Relaxed crystal structures

HfNbMn4 (R3m), relaxed in r2SCAN:
{"group": "R3m", "cell": {"a": 5.155, "c": 11.995}, "sites": [["Hf", "3a", 0, 0, 0], ["Nb", "3a", 0, 0, 0.2535], ["Mn", "3a", 0, 0, 0.628], ["Mn", "9b", 0.1666, 0.8334, 0.4611]]}

HfNbFe4 (F-43m), relaxed in r2SCAN:
{"group": "F-43m", "cell": {"a": 6.962}, "sites": [["Hf", "4a", 0, 0, 0], ["Nb", "4c", 0.25, 0.25, 0.25], ["Fe", "16e", 0.6249, 0.6249, 0.6249]]}

HfNbMnFe3 (R3m), relaxed in r2SCAN:
{"group": "R3m", "cell": {"a": 4.909, "c": 12.29}, "sites": [["Hf", "3a", 0, 0, 0], ["Nb", "3a", 0, 0, 0.2486], ["Mn", "3a", 0, 0, 0.6242], ["Fe", "9b", 0.1667, 0.8333, 0.4575]]}

HfNbFe3Cu (R3m), relaxed in r2SCAN:
{"group": "R3m", "cell": {"a": 4.888, "c": 12.104}, "sites": [["Hf", "3a", 0, 0, 0], ["Nb", "3a", 0, 0, 0.2499], ["Cu", "3a", 0, 0, 0.6267], ["Fe", "9b", 0.1668, 0.8332, 0.46]]}

HfNbFe3Al (R3m), relaxed in r2SCAN:
{"group": "R3m", "cell": {"a": 4.924, "c": 12.305}, "sites": [["Hf", "3a", 0, 0, 0], ["Nb", "3a", 0, 0, 0.2459], ["Al", "3a", 0, 0, 0.6244], ["Fe", "9b", 0.1669, 0.8331, 0.4579]]}

HfNbFe3Al (R3m), relaxed in PBEsol:
{"group": "R3m", "cell": {"a": 4.859, "c": 12.036}, "sites": [["Hf", "3a", 0, 0, 0], ["Nb", "3a", 0, 0, 0.2434], ["Al", "3a", 0, 0, 0.6228], ["Fe", "9b", 0.1671, 0.8329, 0.4566]]}

HfNbFe3Ru (R3m), relaxed in PBEsol:
{"group": "R3m", "cell": {"a": 4.804, "c": 12.325}, "sites": [["Hf", "3a", 0, 0, 0], ["Nb", "3a", 0, 0, 0.246], ["Ru", "3a", 0, 0, 0.6237], ["Fe", "9b", 0.1671, 0.8329, 0.4569]]}

HfNbWFe3 (R3m), relaxed in r2SCAN:
{"group": "R3m", "cell": {"a": 4.999, "c": 12.417}, "sites": [["Hf", "3a", 0, 0, 0], ["Nb", "3a", 0, 0, 0.2508], ["W", "3a", 0, 0, 0.6232], ["Fe", "9b", 0.1673, 0.8327, 0.4567]]}

Hf2Nb2Fe7Rh (R3m), relaxed in r2SCAN:
{"group": "R3m", "cell": {"a": 4.922, "c": 24.616}, "sites": [["Rh", "3a", 0, 0, 0], ["Fe", "3a", 0, 0, 0.4998], ["Hf", "3a", 0, 0, 0.1886], ["Hf", "3a", 0, 0, 0.6856], ["Nb", "3a", 0, 0, 0.314], ["Nb", "3a", 0, 0, 0.8109], ["Fe", "9b", 0.1675, 0.8325, 0.0852], ["Fe", "9b", 0.1662, 0.8338, 0.581]]}

HfNbFe3Rh (R3m), relaxed in r2SCAN:
{"group": "R3m", "cell": {"a": 4.909, "c": 12.566}, "sites": [["Hf", "3a", 0, 0, 0], ["Nb", "3a", 0, 0, 0.2492], ["Rh", "3a", 0, 0, 0.6252], ["Fe", "9b", 0.1663, 0.8337, 0.4583]]}

HfNbFe3Rh (P63mc), relaxed in r2SCAN:
{"group": "P6_3mc", "cell": {"a": 4.947, "c": 8.245}, "sites": [["Hf", "2b", "1/3", "2/3", 0.063], ["Nb", "2b", "1/3", "2/3", 0.4404], ["Rh", "2a", 0, 0, 0.0012], ["Fe", "6c", 0.8271, 0.1729, 0.2512]]}

HfNbFe3Rh (P4mm), relaxed in r2SCAN:
{"group": "P4mm", "cell": {"a": 3.003, "c": 9.735}, "sites": [["Hf", "1a", 0, 0, 0], ["Rh", "1b", 0.5, 0.5, 0.1858], ["Nb", "1a", 0, 0, 0.3708], ["Fe", "1b", 0.5, 0.5, 0.5422], ["Fe", "1a", 0, 0, 0.6809], ["Fe", "1b", 0.5, 0.5, 0.8196]]}
